Relaxed structures from a DFT study of these cases:
- an O vacancy with 2 N in place of 2 O beside it near the interface of amorphous HfO2 on amorphous InGaZn4O7
- an O vacancy near the interface of amorphous HfO2 on amorphous InGaZn4O7

They can include metastable forms and reference structures, such as a clean host or a free molecule. Learned potentials proposed many of the starting structures, and made any amorphous part.

A periodic cell (Ga11Hf40In11N2O154Zn44, charge -2), relaxed in r2SCAN:
262
Lattice="11 0 0 0 11 0 0 0 26.5684" pbc="T T T"
O 4.35 8.625 0.154
O 10.928 7.108 0.561
O 2.923 6.468 0.67
In 1.454 2.497 0.836
O 6.759 8.956 0.887
O 9.694 9.488 0.873
Zn 0.14 10.768 1.048
Zn 7.334 7.096 1.116
O 6.17 5.538 1.323
Zn 5.912 1.772 1.38
O 1.264 4.457 1.467
Zn 2.832 8.351 1.48
O 1.832 9.948 1.523
O 5.156 10.964 1.525
In 7.968 10.495 1.584
O 10.853 1.554 2.016
Zn 4.419 6.005 1.956
Zn 3.314 0.04 2.149
Zn 10.156 7.918 2.182
O 7.796 1.414 2.347
O 2.628 1.846 2.451
O 5.413 3.216 2.538
Zn 5.527 9.11 2.492
O 8.91 4.104 2.657
Zn 6.931 4.345 2.688
Ga 9.301 2.34 2.78
O 8.42 7.234 2.773
O 4.231 7.775 2.869
Zn 1.478 5.142 3.216
O 3.462 5.382 3.584
O 0.124 6.48 3.628
O 7.046 9.911 3.555
Zn 0.997 1.82 3.702
In 3.759 3.187 3.713
O 10.275 9.145 3.889
O 4.003 10.564 3.99
In 9.056 5.691 4.113
Zn 5.812 0.229 4.332
O 1.743 3.496 4.428
O 9.983 1.855 4.504
O 2.203 8.328 4.53
Zn 8.22 8.689 4.485
O 7.109 4.857 4.603
Ga 3.62 6.997 4.611
Ga 0.422 7.924 4.743
Zn 10.171 10.916 4.696
O 1.279 0.259 5.045
O 5.06 2.039 4.988
Ga 2.757 9.998 5.146
Zn 6.401 3.333 5.468
O 8.324 7.168 5.658
O 5.093 7.345 5.658
O 10.08 4.924 5.834
Zn 1.073 4.65 5.922
O 8.885 10.348 6.036
Zn 9.59 3.037 6.107
Zn 6.566 6.115 6.1
O 2.418 6.073 6.192
O 6.041 10.813 6.325
O 0.126 7.9 6.546
Ga 1.198 1.31 6.608
Zn 4.704 1.259 6.72
O 7.798 2.385 6.69
Zn 5.408 8.954 6.683
O 5.377 4.472 6.837
O 3.341 9.427 6.836
Ga 7.707 0.472 6.915
O 0.487 2.957 6.902
O 2.879 1.051 7.305
In 9.516 6.521 7.332
Zn 10.2 9.531 7.301
Zn 3.723 5.239 7.413
Zn 2.011 7.637 7.528
O 0.092 0.258 7.637
O 7.667 5.474 7.901
O 6.402 8.293 8.263
O 5.264 1.988 8.421
In 6.6 3.625 8.408
Ga 2.73 10.425 8.419
O 7.764 0.257 8.72
Zn 0.638 3.795 8.748
O 10.773 5.535 8.702
O 9.388 8.371 8.666
O 2.636 4.083 8.778
O 3.519 6.852 8.761
O 1.482 9.095 8.776
Zn 3.369 2.336 9.198
Zn 4.683 8.305 9.33
Ga 0.292 0.825 9.396
O 4.263 10.203 9.521
In 6.859 6.419 9.581
Zn 5.746 0.649 9.727
O 2.108 0.781 9.758
O 10.65 2.459 9.758
In 7.694 9.34 9.757
O 5.431 4.864 9.972
In 10.901 8.853 10.205
Zn 8.386 1.346 10.373
O 7.389 3.066 10.373
In 3.365 5.452 10.352
O 10.164 10.796 10.364
Ga 10.487 5.769 10.522
O 8.53 6.101 10.811
O 6.072 7.963 10.756
O 4.277 1.923 10.947
O 0.686 7.115 10.904
O 6.961 10.964 11.081
Zn 5.623 3.355 11.387
O 8.924 8.806 11.444
In 3.429 10.928 11.47
Zn 8.559 4.195 11.559
N 10.518 4.387 11.718
Zn 10.874 2.53 11.797
O 1.684 9.837 11.848
O 2.62 4.341 11.896
O 3.749 6.848 12.029
Zn 2.105 7.921 12.006
Zn 9.386 10.541 12.216
O 9.127 1.508 12.274
Ga 5.215 7.923 12.436
Zn 2.829 2.524 12.463
Zn 8.468 7.246 12.528
O 4.766 9.699 12.55
Zn 6.394 10.781 12.935
O 1.045 1.717 13.171
O 5.184 3.996 13.182
O 3.827 0.977 13.423
O 6.514 7.071 13.429
O 8.149 4.086 13.525
Zn 10.804 4.955 13.507
Zn 3.412 5.148 13.494
Zn 1.077 10.707 13.55
O 6.57 1.589 13.783
Ga 8.294 2.271 13.791
O 1.544 7.711 13.769
Zn 6.529 5.134 13.947
N 9.586 6.559 13.941
O 10.23 9.976 13.86
Zn 10.726 8.034 14.321
O 7.193 9.633 14.323
O 2.966 3.199 14.466
Hf 4.876 2.322 14.677
Zn 4.082 10.401 14.692
O 4.519 8.453 14.879
Hf 1.125 2.811 15.033
O 2.124 10.135 15.118
O 9.285 1.546 15.163
O 3.121 5.931 15.278
Hf 2.565 7.899 15.414
Hf 8.814 10.366 15.374
Hf 6.513 7.973 15.503
Hf 9.169 5.427 15.558
O 7.21 5.986 15.686
O 5.137 3.872 16
O 4.831 0.795 16.064
O 8.127 3.801 16.249
O 0.681 7.847 16.232
O 8.494 8.417 16.174
O 0.757 1.396 16.299
O 7.609 0.441 16.634
O 10.366 10.054 16.575
O 1.808 3.693 16.797
Hf 3.449 4.887 16.996
O 5.223 6.544 17.026
O 5.923 9.111 17.092
Hf 1.364 10.478 17.055
Hf 8.76 2.113 17.199
O 9.773 6.125 17.318
O 2.881 8.933 17.282
Hf 6.545 4.705 17.412
Hf 10.161 8.142 17.489
Hf 5.879 0.1 17.713
O 10.184 3.565 18.081
Hf 4.436 7.99 18.198
O 2.13 0.804 18.318
O 7.226 2.83 18.333
O 10.099 1.055 18.363
Hf 0.934 2.386 18.363
O 2.934 6.303 18.354
O 4.815 4.267 18.471
O 0.338 9.498 18.694
O 7.582 5.817 18.794
O 8.771 8.699 18.971
O 4.736 9.923 19.006
O 7.428 0.254 19.115
Hf 9.468 5.125 19.234
O 5.085 1.521 19.255
O 2.222 3.805 19.316
O 0.328 6.969 19.42
Hf 9.329 10.653 19.614
O 5.586 7.458 19.849
Hf 4.117 3.242 20.059
Hf 1.815 5.697 20.098
Hf 7.145 1.994 20.348
Hf 7.615 7.73 20.297
O 8.582 3.647 20.416
Hf 1.029 8.769 20.426
O 0.573 2.012 20.471
O 2.368 10.317 20.623
Hf 4.312 10.996 20.584
O 10.879 4.721 20.745
O 2.72 7.593 20.702
O 8.927 1.144 20.909
O 8.929 6.437 20.946
O 5.834 3.444 21.109
O 10.831 10.35 21.095
O 3.297 1.698 21.209
O 3.55 5.035 21.208
O 8.294 9.536 21.341
O 6.103 0.542 21.491
Hf 10.009 2.751 21.539
Hf 4.645 7.385 21.687
Hf 1.532 0.766 21.801
O 4.678 9.45 21.914
O 10.897 7.985 22.108
O 6.674 7.978 22.177
O 1.361 5.933 22.335
Hf 10.17 5.905 22.475
O 7.755 2.52 22.709
O 5.693 5.894 22.688
Hf 6.559 10.035 22.729
O 10.799 1.173 22.948
O 1.686 3.252 22.941
Hf 9.841 9.873 22.878
Hf 6.479 4.067 22.974
O 1.582 9.704 23.027
Hf 2.91 4.676 23.14
O 10.256 3.938 23.2
O 8.236 5.49 23.436
O 3.538 7.299 23.396
Hf 1.505 7.702 23.478
O 4.576 3.476 23.636
O 8.239 10.883 23.61
O 2.322 0.99 23.776
O 8.791 8.265 23.811
Hf 7.063 7.069 24.109
O 5.677 0.588 24.265
Hf 0.488 2.476 24.481
O 10.924 6.714 24.498
O 6.017 8.886 24.523
Hf 7.708 1.527 24.658
Hf 4.013 1.872 24.844
O 10.729 9.684 24.768
Zn 9.091 4.157 24.897
O 2.427 5.673 24.866
O 7.139 3.6 24.994
Hf 1.794 10.427 24.992
O 9.498 2.103 25.117
O 5.558 6.123 25.29
O 2.096 8.41 25.306
Hf 3.871 7.168 25.491
O 2.349 2.919 25.57
O 10.936 4.116 25.736
Hf 9.814 8.087 25.654
O 3.611 0.024 25.78
O 8.166 6.965 25.918
O 0.778 0.88 26.049
Hf 5.519 10.188 26.069
Zn 5.864 4.397 26.283
O 7.225 0.432 26.356
O 5.049 2.605 26.371
Hf 1.058 5.635 26.406

A periodic cell (Ga11Hf40In11N2O154Zn44), relaxed in r2SCAN:
262
Lattice="11 0 0 0 11 0 0 0 26.5684" pbc="T T T"
O 4.38 8.626 0.2
O 10.943 7.118 0.554
O 2.958 6.476 0.676
O 9.718 9.497 0.827
In 1.474 2.495 0.861
O 6.783 8.946 0.897
Zn 0.177 10.764 1.049
Zn 7.353 7.083 1.12
O 6.185 5.533 1.308
Zn 5.907 1.775 1.44
O 1.295 4.46 1.494
Zn 2.865 8.346 1.537
O 1.865 9.944 1.506
O 5.171 10.963 1.522
In 7.99 10.49 1.584
O 10.862 1.552 2.002
Zn 4.443 5.985 1.99
Zn 3.331 0.029 2.185
Zn 10.167 7.914 2.19
O 7.813 1.43 2.273
O 2.638 1.83 2.468
O 5.381 3.24 2.539
Zn 5.55 9.093 2.505
O 8.9 4.112 2.655
Zn 6.922 4.34 2.698
Ga 9.305 2.35 2.762
O 8.427 7.239 2.771
O 4.257 7.761 2.912
Zn 1.493 5.154 3.247
O 3.477 5.372 3.599
O 0.119 6.485 3.645
O 7.051 9.929 3.559
Zn 0.991 1.8 3.707
In 3.751 3.175 3.748
O 10.262 9.146 3.883
O 3.981 10.553 4.021
In 9.035 5.697 4.116
Zn 5.785 0.161 4.41
O 1.726 3.479 4.423
O 9.959 1.853 4.49
Zn 8.21 8.703 4.501
O 7.091 4.85 4.616
O 2.2 8.344 4.551
Ga 3.603 6.988 4.652
Zn 10.136 10.916 4.69
Ga 0.418 7.938 4.753
O 5.062 2.002 5.003
O 1.238 0.241 5.052
Ga 2.743 10.005 5.199
Zn 6.398 3.308 5.468
O 8.286 7.183 5.669
O 10.021 4.921 5.844
O 5.056 7.33 5.761
Zn 1.012 4.652 5.88
O 8.841 10.346 6.03
Zn 9.538 3.023 6.105
O 2.359 6.06 6.103
Zn 6.544 6.09 6.127
O 5.976 10.742 6.404
Ga 1.14 1.309 6.597
O 0.096 7.948 6.562
Zn 4.655 1.255 6.741
O 7.756 2.346 6.697
O 5.341 4.434 6.834
Ga 7.654 0.44 6.934
O 0.449 2.967 6.885
Zn 5.327 8.89 6.88
O 3.29 9.442 6.911
O 2.814 1.053 7.287
Zn 3.7 5.288 7.319
In 9.463 6.536 7.333
Zn 10.144 9.569 7.315
Zn 1.916 7.662 7.527
O 0.012 0.309 7.662
O 7.603 5.536 7.937
In 6.523 3.637 8.423
O 5.12 1.984 8.465
Ga 2.675 10.501 8.476
O 10.887 5.648 8.612
O 3.434 6.86 8.567
O 7.66 0.187 8.738
Zn 0.674 3.867 8.664
O 6.203 8.272 8.678
O 9.335 8.41 8.69
O 2.631 4.149 8.829
O 1.464 9.137 8.863
Zn 3.307 2.374 9.227
Ga 0.215 0.985 9.39
Zn 4.38 8.349 9.457
Zn 5.825 0.627 9.641
O 4.186 10.31 9.65
O 10.615 2.65 9.743
O 2.022 0.855 9.757
In 6.942 6.411 9.756
In 7.705 9.353 9.887
O 5.43 4.957 10.062
O 7.141 2.825 10.241
In 10.852 8.948 10.2
In 3.392 5.585 10.257
Ga 10.512 5.795 10.402
O 10.085 10.979 10.367
Zn 8.342 1.355 10.46
O 8.714 6.055 10.762
O 0.697 7.198 10.967
O 3.961 2.204 11.121
O 3.777 7.555 11.207
O 6.914 10.95 11.155
Zn 5.653 3.334 11.373
O 6.681 7.827 11.37
O 9.125 8.973 11.481
In 3.347 0.148 11.567
Zn 10.695 2.747 11.731
N 10.914 4.627 11.858
Zn 2.131 8.268 11.957
O 2.817 4.933 12.138
O 1.577 10.083 12.052
Zn 9.53 10.695 12.306
O 9.137 1.618 12.371
Ga 5.148 8.032 12.373
Zn 2.683 2.931 12.462
Zn 9.23 5.235 12.593
Zn 1.102 5.83 12.675
Zn 8.207 7.812 12.712
O 4.69 9.779 12.719
O 1.003 1.929 12.995
Zn 6.417 10.756 13.025
O 5.187 3.846 13.205
O 3.688 1.006 13.556
O 8.026 4.174 13.606
O 5.353 6.788 13.724
O 1.614 7.417 13.654
Ga 8.314 2.395 13.843
Zn 3.759 5.21 13.842
Zn 6.454 5.162 13.849
Zn 0.942 10.87 13.773
O 6.634 1.555 13.892
N 9.348 6.725 13.862
O 10.037 10.006 14.05
O 7.223 9.146 14.093
Zn 10.708 8.065 14.174
O 2.832 3.325 14.496
Hf 4.792 2.325 14.636
Zn 3.867 10.445 14.722
Hf 0.872 2.674 14.938
O 9.775 2.585 15.142
O 1.949 9.808 15.145
O 4.26 8.634 15.3
O 3.061 5.888 15.537
O 0.934 0.951 15.639
Hf 2.356 7.798 15.584
Hf 6.046 7.881 15.598
Hf 8.537 9.887 15.608
O 6.874 5.978 15.66
Hf 8.897 5.965 15.708
O 4.836 0.835 16.059
O 4.979 3.856 16.071
O 0.42 7.525 16.051
O 7.906 0.724 16.254
O 8.592 7.892 16.276
O 8.187 4.141 16.459
O 6.639 9.514 16.658
O 10.226 9.812 16.674
O 1.477 3.482 16.774
Hf 8.855 2.329 17.129
Hf 3.195 4.567 17.053
Hf 1.198 10.486 17.062
O 5.198 6.921 17.245
Hf 6.439 4.751 17.449
Hf 6.026 0.197 17.545
O 9.876 5.986 17.541
O 2.498 8.8 17.48
Hf 10.322 7.961 17.718
O 2.069 0.899 18.11
O 10.294 1 18.111
O 7.224 2.889 18.286
O 10.122 3.473 18.333
O 2.771 6.154 18.284
O 4.727 4.301 18.499
Hf 4.026 7.868 18.525
Hf 0.865 2.391 18.567
O 4.815 9.902 18.684
O 7.467 5.867 18.825
O 0.275 9.567 18.812
O 7.6 0.348 18.87
O 8.76 8.692 18.902
O 5.142 1.536 19.184
O 2.255 3.803 19.244
Hf 9.297 5.074 19.323
O 0.439 7.108 19.454
Hf 9.427 10.635 19.511
O 5.578 7.533 19.887
Hf 4.154 3.237 20.106
Hf 1.792 5.659 20.126
Hf 7.174 1.984 20.256
Hf 7.608 7.784 20.275
O 2.909 7.61 20.449
Hf 4.375 10.968 20.381
Hf 1.097 8.812 20.494
O 2.428 10.344 20.465
O 0.611 2.033 20.564
O 8.48 3.674 20.552
O 10.868 4.758 20.731
O 8.994 1.173 20.751
O 8.945 6.49 20.922
O 3.354 1.63 21.145
O 5.865 3.401 21.11
O 10.893 10.4 21.12
O 3.543 5.013 21.172
O 8.362 9.562 21.247
O 6.168 0.5 21.329
Hf 9.971 2.732 21.62
Hf 4.717 7.444 21.733
Hf 1.601 0.712 21.826
O 4.682 9.513 21.835
O 10.908 8.027 22.125
O 6.702 8.053 22.191
O 1.41 6.033 22.278
Hf 10.18 5.941 22.48
O 7.853 2.49 22.719
O 5.74 5.902 22.652
Hf 6.511 10.121 22.747
Hf 9.815 9.87 22.838
O 10.85 1.213 22.949
Hf 6.584 4.076 22.945
O 1.753 9.693 22.931
O 1.783 3.361 23.014
O 10.301 3.977 23.212
Hf 3.019 4.775 23.163
O 8.261 5.52 23.391
O 3.518 7.274 23.359
Hf 1.478 7.73 23.543
O 4.652 3.522 23.635
O 8.249 10.905 23.566
O 2.352 1.03 23.755
O 8.787 8.297 23.818
Hf 7.081 7.09 24.11
O 5.717 0.592 24.179
Hf 0.573 2.5 24.49
O 10.905 6.704 24.488
O 5.952 8.87 24.51
Hf 7.761 1.533 24.691
O 10.846 9.599 24.657
Hf 4.074 1.914 24.839
Zn 9.163 4.156 24.926
O 2.422 5.723 24.879
O 7.218 3.628 24.964
Hf 1.865 10.455 24.973
O 9.556 2.1 25.111
O 5.569 6.122 25.261
O 2.171 8.451 25.311
Hf 3.902 7.197 25.509
O 2.427 2.901 25.62
O 3.67 0.04 25.737
Hf 9.823 8.104 25.662
O 0.002 4.103 25.754
O 8.183 6.966 25.904
O 0.824 0.865 26.024
Hf 5.544 10.174 26.093
O 7.279 0.353 26.301
O 5.189 2.568 26.332
Zn 5.928 4.405 26.266
Hf 1.096 5.64 26.455

A periodic cell (Ga11Hf40In11N2O154Zn44), relaxed in r2SCAN:
262
Lattice="11 0 0 0 11 0 0 0 26.5684" pbc="T T T"
O 4.354 8.618 0.195
O 10.94 7.105 0.546
O 2.957 6.472 0.668
O 9.73 9.482 0.828
In 1.494 2.484 0.858
O 6.769 8.918 0.906
Zn 0.188 10.755 1.045
Zn 7.361 7.068 1.117
O 6.204 5.506 1.291
Zn 5.947 1.76 1.388
O 1.316 4.452 1.494
Zn 2.868 8.338 1.542
O 1.863 9.934 1.545
O 5.182 10.959 1.506
In 7.988 10.47 1.554
O 10.889 1.545 1.999
Zn 4.464 5.986 1.966
Zn 3.349 0.025 2.175
O 7.845 1.418 2.227
Zn 10.19 7.912 2.186
O 2.658 1.822 2.469
O 5.395 3.202 2.503
Zn 5.553 9.107 2.522
O 8.913 4.096 2.662
Zn 6.929 4.316 2.689
Ga 9.326 2.334 2.752
O 8.448 7.232 2.772
O 4.271 7.752 2.908
Zn 1.527 5.152 3.243
O 3.515 5.362 3.591
O 0.145 6.484 3.645
O 7.075 9.936 3.568
Zn 1.012 1.797 3.71
In 3.784 3.163 3.74
O 10.278 9.149 3.906
O 4.031 10.539 4.011
In 9.059 5.684 4.119
Zn 5.82 0.171 4.442
O 1.757 3.476 4.42
O 9.977 1.845 4.485
Zn 8.228 8.67 4.459
O 7.101 4.852 4.603
Ga 3.631 6.981 4.65
O 2.223 8.339 4.559
Zn 10.159 10.914 4.726
Ga 0.44 7.935 4.76
O 5.09 2.017 5.034
O 1.304 0.267 5.079
Ga 2.779 10.002 5.182
Zn 6.432 3.323 5.504
O 8.315 7.184 5.671
O 5.08 7.352 5.76
Zn 1.039 4.648 5.869
O 10.05 4.928 5.856
Zn 9.58 3.023 6.101
O 2.395 6.047 6.1
Zn 6.567 6.107 6.108
O 8.908 10.389 6.114
O 6.023 10.778 6.44
Ga 1.231 1.327 6.626
O 0.127 7.939 6.573
O 7.803 2.381 6.746
Zn 4.733 1.304 6.806
O 0.478 2.959 6.875
O 5.397 4.44 6.862
Zn 5.336 8.919 6.886
O 3.313 9.492 6.908
Ga 7.699 0.47 6.988
Zn 3.722 5.243 7.318
O 2.895 1.125 7.393
In 9.501 6.563 7.355
Zn 10.208 9.569 7.378
Zn 1.912 7.616 7.55
O 0.161 0.271 7.702
O 7.637 5.564 7.939
In 6.606 3.681 8.474
Ga 2.669 10.487 8.484
O 5.28 2.006 8.551
O 10.911 5.652 8.645
O 3.44 6.824 8.572
Zn 0.721 3.877 8.652
O 6.196 8.34 8.67
O 9.398 8.427 8.743
O 7.688 0.248 8.802
O 2.683 4.088 8.766
O 1.511 9.087 8.895
Zn 3.363 2.336 9.247
Ga 0.237 0.983 9.418
Zn 4.346 8.318 9.471
O 4.192 10.272 9.646
Zn 5.783 0.508 9.68
O 10.671 2.659 9.727
In 6.864 6.495 9.674
O 2.037 0.801 9.836
In 7.799 9.372 9.921
O 5.441 4.949 10.027
In 3.367 5.542 10.253
O 10.091 0.021 10.423
Ga 10.537 5.782 10.443
In 10.983 9.02 10.351
Zn 8.309 1.416 10.494
O 7.408 3.165 10.459
O 8.659 6.112 10.725
O 4.089 2.048 11.098
O 0.61 7.173 11.086
O 3.838 7.493 11.233
O 6.97 10.997 11.197
O 6.772 7.849 11.327
Zn 5.605 3.349 11.378
O 9.183 8.982 11.525
In 3.312 0.022 11.581
Zn 10.799 2.691 11.732
Zn 8.619 4.345 11.722
N 10.609 4.56 11.867
O 2.684 4.675 11.936
O 1.575 9.839 12.015
Zn 2.134 7.968 12.131
Ga 5.252 8.049 12.342
Zn 9.35 10.757 12.332
O 9.082 1.732 12.417
Zn 2.701 2.786 12.383
Zn 8.572 7.383 12.407
O 4.739 9.783 12.677
O 1.01 1.77 12.936
Zn 0.198 5.953 13.055
Zn 6.439 10.823 13.067
O 5.091 3.857 13.193
O 3.634 0.923 13.58
O 8.062 4.314 13.629
Zn 3.222 5.21 13.711
O 1.861 6.898 13.705
O 5.483 6.907 13.733
Zn 0.88 10.778 13.669
Zn 6.317 5.152 13.84
O 6.61 1.659 13.896
N 9.664 6.815 13.927
Ga 8.316 2.483 13.974
O 9.854 10.246 14.097
O 7.086 9.283 14.203
O 2.757 3.28 14.42
Hf 4.747 2.346 14.618
Zn 10.663 8.361 14.592
Zn 4.02 10.379 14.662
Hf 0.865 2.53 14.911
O 1.48 9.383 14.989
O 9.802 2.543 15.223
O 4.186 8.636 15.356
O 1.124 0.783 15.539
O 3.171 5.766 15.598
Hf 8.859 5.848 15.599
O 6.829 5.928 15.635
Hf 2.33 7.624 15.627
Hf 6.053 7.871 15.577
Hf 8.427 9.906 15.619
O 4.849 0.778 16.018
O 4.933 3.718 16.146
O 7.816 0.756 16.224
O 8.469 7.787 16.184
O 0.468 7.222 16.272
O 8.014 3.974 16.406
O 10.216 9.566 16.56
O 1.437 3.37 16.726
O 6.623 9.488 16.761
Hf 1.118 10.373 17.039
Hf 3.161 4.478 17.086
Hf 8.746 2.259 17.29
O 5.2 6.901 17.251
Hf 6.364 4.849 17.442
Hf 5.989 0.193 17.529
O 2.476 8.828 17.457
O 9.624 5.86 17.559
Hf 10.211 7.807 17.743
O 10.337 0.889 17.984
O 2.05 0.794 18.071
O 2.746 6.151 18.247
Hf 0.878 2.303 18.493
O 10.072 3.349 18.465
O 4.713 4.333 18.511
Hf 3.993 7.863 18.504
O 7.701 0.687 18.742
O 7.457 3.315 18.668
O 4.786 9.91 18.662
O 8.647 8.787 18.83
O 0.166 9.524 18.802
O 7.328 5.993 18.858
O 2.246 3.776 19.143
O 5.179 1.562 19.16
Hf 8.973 4.868 19.338
O 0.425 7.099 19.427
Hf 9.416 10.64 19.532
O 5.519 7.595 19.881
Hf 4.128 3.228 20.085
Hf 1.749 5.636 20.07
Hf 7.567 7.789 20.209
Hf 4.37 10.949 20.349
Hf 7.165 2.03 20.438
O 2.879 7.594 20.421
O 2.421 10.301 20.43
O 0.744 1.991 20.507
Hf 1.06 8.791 20.463
O 9.066 1.306 20.729
O 10.822 4.703 20.658
O 8.955 6.497 20.771
O 3.388 1.592 21.145
O 5.811 3.486 21.061
O 8.403 3.805 21.058
O 3.466 4.967 21.129
O 10.886 10.416 21.107
O 6.211 0.372 21.212
O 8.393 9.596 21.204
Hf 10.19 2.773 21.563
Hf 4.688 7.491 21.732
Hf 1.644 0.651 21.818
O 4.631 9.541 21.87
O 10.851 8.03 22.105
O 6.699 8.071 22.15
O 1.354 6.036 22.222
Hf 10.148 5.922 22.364
O 7.386 2.248 22.732
O 5.667 5.923 22.653
Hf 6.726 4.151 22.814
Hf 9.79 9.875 22.84
Hf 6.496 10.114 22.759
O 10.898 1.262 22.898
O 1.728 9.686 22.913
O 1.772 3.386 23.03
Hf 3.058 4.787 23.139
O 10.274 3.983 23.207
O 8.25 5.631 23.259
O 3.455 7.243 23.324
Hf 1.423 7.709 23.523
O 4.654 3.537 23.608
O 8.234 10.914 23.564
O 2.376 1.019 23.738
O 8.731 8.356 23.843
Hf 7.057 7.098 24.106
O 5.661 0.494 24.174
Hf 0.588 2.487 24.485
O 10.869 6.697 24.474
O 5.878 8.821 24.489
O 10.843 9.589 24.642
Hf 7.666 1.56 24.679
Hf 4.098 1.928 24.785
O 7.319 3.75 24.867
O 2.41 5.71 24.871
O 9.517 2.081 25.022
Zn 9.227 4.134 24.964
Hf 1.874 10.448 24.96
O 5.553 6.133 25.266
O 2.158 8.445 25.284
Hf 3.884 7.201 25.481
O 2.48 2.871 25.636
Hf 9.812 8.092 25.645
O 3.648 0.054 25.76
O 0.035 4.06 25.774
O 8.177 6.94 25.887
O 0.817 0.858 26.004
Hf 5.511 10.159 26.08
O 5.381 2.525 26.202
Zn 5.988 4.424 26.195
O 7.262 0.302 26.268
Hf 1.109 5.636 26.459
